Relaxed point defects in HfGd4N5 (R-3m)

Each is one defect in a periodic cell, named by the atoms that it adds and removes. Nearby atoms may have rearranged, and its site needn't be the most stable one. Unless it was free, the lattice is the bulk crystal's, which may come from another functional.

O in place of one N atom (Gd56Hf14N69O, net moment 0.2 μB), relaxed in r2SCAN:
140
Lattice="1.7132 -8.9021 0 -6.8529 -5.9347 0 -1.7132 0.9891 -28.4033" pbc="T T T"
N -6.853 -9.892 -27.224
N -3.425 -9.891 -27.224
N -5.139 -6.924 -27.224
N -1.713 -6.924 -27.226
N -6.853 -3.956 -27.224
N -3.426 -3.957 -27.224
N -1.713 -0.988 -27.224
Gd -6.853 -11.869 -25.617
Gd -5.14 -8.902 -25.619
Gd -1.713 -8.902 -25.617
Gd -6.853 -5.935 -25.618
Gd -3.427 -5.935 -25.618
Gd -5.14 -2.967 -25.618
Gd -1.713 -2.967 -25.619
N -5.139 -10.881 -24.254
N -6.853 -7.913 -24.254
N -3.426 -7.913 -24.254
N 0 -7.913 -24.254
N -5.139 -4.946 -24.254
N -1.713 -4.946 -24.254
N -3.426 -1.978 -24.254
Gd -6.853 -9.891 -22.739
Gd -3.427 -9.891 -22.739
Gd -5.14 -6.924 -22.739
Gd -1.713 -6.924 -22.739
Gd -6.853 -3.957 -22.739
Gd -3.426 -3.956 -22.739
Gd -1.713 -0.989 -22.739
N -5.14 -8.902 -21.303
N -1.713 -8.902 -21.302
N -6.853 -5.935 -21.303
N -3.426 -5.935 -21.302
N 0 -5.935 -21.302
N -5.14 -2.967 -21.302
N -1.713 -2.967 -21.302
Gd -5.14 -10.88 -19.866
Gd -6.853 -7.913 -19.866
Gd -3.427 -7.913 -19.866
Gd 0 -7.913 -19.866
Gd -5.14 -4.946 -19.866
Gd -1.713 -4.945 -19.866
Gd -3.426 -1.978 -19.866
N -5.14 -12.859 -18.351
N -6.853 -9.892 -18.351
N -3.427 -9.891 -18.351
N -5.14 -6.924 -18.35
N -1.713 -6.924 -18.351
N -3.427 -3.956 -18.351
N -1.714 -0.989 -18.351
Gd -3.426 -11.869 -16.986
Gd -5.14 -8.902 -16.987
Gd -1.713 -8.902 -16.988
Gd -6.853 -5.935 -16.987
Gd -3.427 -5.934 -16.987
Gd 0 -5.934 -16.987
Gd -1.713 -2.967 -16.986
N -5.141 -10.881 -15.381
N -6.853 -7.913 -15.381
N -3.426 -7.913 -15.381
N -0.001 -7.913 -15.379
N -5.14 -4.945 -15.381
N -1.714 -4.946 -15.381
N -3.426 -1.978 -15.381
Hf -5.139 -12.858 -14.198
Hf -3.425 -9.889 -14.197
Hf -5.142 -6.923 -14.197
Hf -1.714 -6.924 -14.198
Hf -3.426 -3.957 -14.198
Hf 0.001 -3.959 -14.197
Hf -1.713 -0.99 -14.198
N -3.426 -11.869 -13.01
N -5.14 -8.902 -13.007
N -1.715 -8.901 -13.011
N -6.852 -5.937 -13.011
N -3.426 -5.935 -13.01
N 0.002 -5.933 -13.011
N -1.713 -2.967 -13.01
Gd -5.134 -10.879 -11.418
Gd -6.854 -7.918 -11.418
Gd -3.431 -7.909 -11.418
Gd 0 -7.913 -11.419
Gd -5.139 -4.943 -11.418
Gd -1.716 -4.946 -11.418
Gd -3.425 -1.98 -11.419
N -5.145 -12.861 -10.03
N -3.413 -9.879 -10.027
N -5.156 -6.918 -10.027
N -1.708 -6.928 -10.03
N -3.426 -3.956 -10.045
N 0.004 -3.974 -10.027
N -1.712 -0.983 -10.03
Gd -1.735 -8.913 -8.561
Gd -6.832 -5.948 -8.561
Gd 0.001 -5.911 -8.561
Gd -3.427 -11.874 -8.538
Gd -5.14 -8.902 -8.537
Gd -3.423 -5.933 -8.538
Gd -1.717 -2.965 -8.538
N -5.152 -10.897 -7.101
N -1.701 -10.864 -7.101
N -3.406 -7.915 -7.101
O 0 -7.913 -7.101
N -1.705 -4.965 -7.101
N -5.161 -4.943 -7.101
N -0.008 -1.959 -7.101
Gd -3.426 -9.887 -5.664
Gd -5.143 -6.925 -5.664
Gd -3.426 -3.957 -5.665
Gd 0.003 -3.959 -5.664
Gd -5.118 -12.847 -5.64
Gd -1.734 -6.911 -5.64
Gd -1.714 -1.013 -5.64
N -3.44 -11.882 -4.174
N -5.14 -8.902 -4.157
N -1.707 -8.9 -4.171
N -6.858 -5.931 -4.171
N -3.41 -5.94 -4.174
N -0.001 -5.941 -4.171
N -1.717 -2.95 -4.174
Gd -5.141 -10.878 -2.783
Gd -1.719 -10.882 -2.783
Gd -3.427 -7.915 -2.783
Gd 0 -7.913 -2.783
Gd -5.135 -4.95 -2.783
Gd -1.712 -4.94 -2.784
Gd 0.003 -1.978 -2.783
N -5.138 -12.86 -1.191
N -3.426 -9.892 -1.192
N -0.002 -9.893 -1.191
N -5.14 -6.924 -1.192
N -1.714 -6.922 -1.191
N -3.426 -3.957 -1.195
N 0 -3.957 -1.192
Hf -3.428 -11.871 -0.004
Hf -5.14 -8.902 -0.003
Hf -1.714 -8.903 -0.003
Hf -6.852 -5.935 -0.003
Hf -3.424 -5.935 -0.004
Hf 0 -5.934 -0.003
Hf -1.714 -2.965 -0.005
